Relaxed structures from a DFT study of the aqueous cleavage of the Si-Ge bond of Si(OSiH3)2(GeH3)-GeH3 (a cluster model of SiGe under its native oxide) by HF; 3 further explicit waters

They can include metastable forms and fragments. Learned potentials proposed many of the starting structures.

The reactants' complex (1 F, 2 Ge, 19 H, 5 O and 3 Si atoms, singlet), relaxed in B3LYP-D4 in a continuum of water:
30
pbc="F F F"
Si 0.399 -2.023 2.514
O 0.047 -0.992 1.258
Si -0.299 0.613 0.983
Ge 1.747 1.798 0.587
O -1.195 0.661 -0.388
Si -2.705 0.556 -1.05
Ge -1.556 1.488 2.831
F -0.896 -1.392 -2.959
O 2.693 -0.832 -2.056
O 0.555 -2.249 -1.244
O 0.778 0.828 -3.165
H 0.277 -3.4 1.992
H 1.779 -1.773 2.99
H -0.562 -1.793 3.618
H 1.703 2.543 -0.762
H 1.986 2.837 1.702
H 2.953 0.833 0.576
H -2.644 1.074 -2.433
H -3.179 -0.846 -1.034
H -3.634 1.39 -0.247
H -0.726 1.41 4.128
H -2.87 0.708 3.044
H -1.902 2.968 2.567
H 0.3 -1.867 -0.379
H 3.127 -0.384 -1.313
H 2.11 -0.145 -2.463
H 1.418 -1.803 -1.472
H -0.307 -1.782 -2.204
H 0.084 0.138 -3.165
H 0.517 1.437 -2.456

The products' complex (1 F, 2 Ge, 19 H, 5 O and 3 Si atoms, singlet), relaxed in B3LYP-D4 in a continuum of water:
30
pbc="F F F"
Si -2.198 -0.636 -1.284
O -1.102 -0.621 -0.052
Si -0.362 -0.246 1.325
Ge -1.554 1.271 2.715
O 1.157 0.241 0.961
Si 2.49 1.047 1.558
Ge 0.04 3.042 -1.224
F -0.185 -1.658 2.12
O -0.471 -4.09 0.377
O 1.808 -0.745 -1.711
O 0.324 -3.037 -2.068
H -3.286 0.321 -0.978
H -1.516 -0.243 -2.535
H -2.751 -2.002 -1.405
H -0.85 1.381 4.078
H -1.6 2.653 2.045
H -2.985 0.744 2.916
H 3.331 0.086 2.306
H 2.038 2.136 2.452
H 3.228 1.588 0.398
H -0.229 4.361 -1.97
H -1.298 2.375 -0.868
H 0.82 3.335 0.069
H 1.568 -0.405 -0.829
H -0.174 -3.691 -0.474
H -0.389 -3.372 1.024
H 1.517 -0.05 -2.321
H 0.889 -3.664 -2.544
H 0.862 2.102 -2.12
H 0.877 -2.224 -1.964

An intermediate (1 F, 2 Ge, 19 H, 5 O and 3 Si atoms, singlet), relaxed in B3LYP-D4 in a continuum of water:
30
pbc="F F F"
Si -0.811 2.449 -0.486
O -0.261 1.008 0.101
Si 0.993 -0.086 -0.677
Ge 2.396 0.01 1.271
O 1.219 1.075 -1.872
Si 2.157 1.227 -3.211
Ge -0.653 -1.792 -1.088
F 2.216 -1.138 -1.422
O -1.396 0.09 2.151
O -0.183 -2.094 2.832
O -3.697 -0.711 1.281
H -1.864 2.903 0.463
H -1.431 2.321 -1.827
H 0.244 3.491 -0.531
H 2.749 -1.395 1.824
H 1.816 0.81 2.464
H 3.758 0.669 0.925
H 3.602 1.206 -2.875
H 1.873 0.159 -4.202
H 1.828 2.54 -3.819
H -0.397 -2.564 -2.409
H -0.677 -2.882 0.017
H -2.108 -1.257 -1.176
H -3.528 -1.014 0.372
H 0.737 -1.942 3.104
H -0.906 0.481 1.312
H -0.116 -2.612 2.012
H -0.894 -0.75 2.438
H -4.345 0.007 1.19
H -2.318 -0.207 1.836

An intermediate (1 F, 2 Ge, 19 H, 5 O and 3 Si atoms, singlet), relaxed in B3LYP-D4 in a continuum of water:
30
pbc="F F F"
Si 0.064 -2.661 -1.373
O -0.234 -1.032 -1.605
Si -1.436 0.066 -1.425
Ge -0.769 2.085 -0.365
O -2.737 -0.63 -0.762
Si -3.678 -1.078 0.521
Ge 0.513 -0.949 2.173
F -1.88 0.44 -2.942
O 2.345 0.184 -1.927
O 2.762 3.033 1.152
O 2.861 0.485 0.597
H 1.251 -2.788 -0.502
H -1.117 -3.303 -0.759
H 0.34 -3.257 -2.7
H -0.615 1.874 1.148
H 0.559 2.586 -0.956
H -1.864 3.137 -0.626
H -3.479 -0.136 1.645
H -5.087 -1.028 0.066
H -3.333 -2.456 0.932
H -0.215 -0.237 3.395
H -0.808 -1.269 1.351
H 0.647 -2.385 2.848
H 2.075 -0.009 1.138
H 1.435 -0.174 -1.953
H 2.293 1.04 -2.381
H 2.697 3.199 2.106
H 1.943 3.4 0.779
H 2.658 0.387 -0.399
H 2.809 1.474 0.827
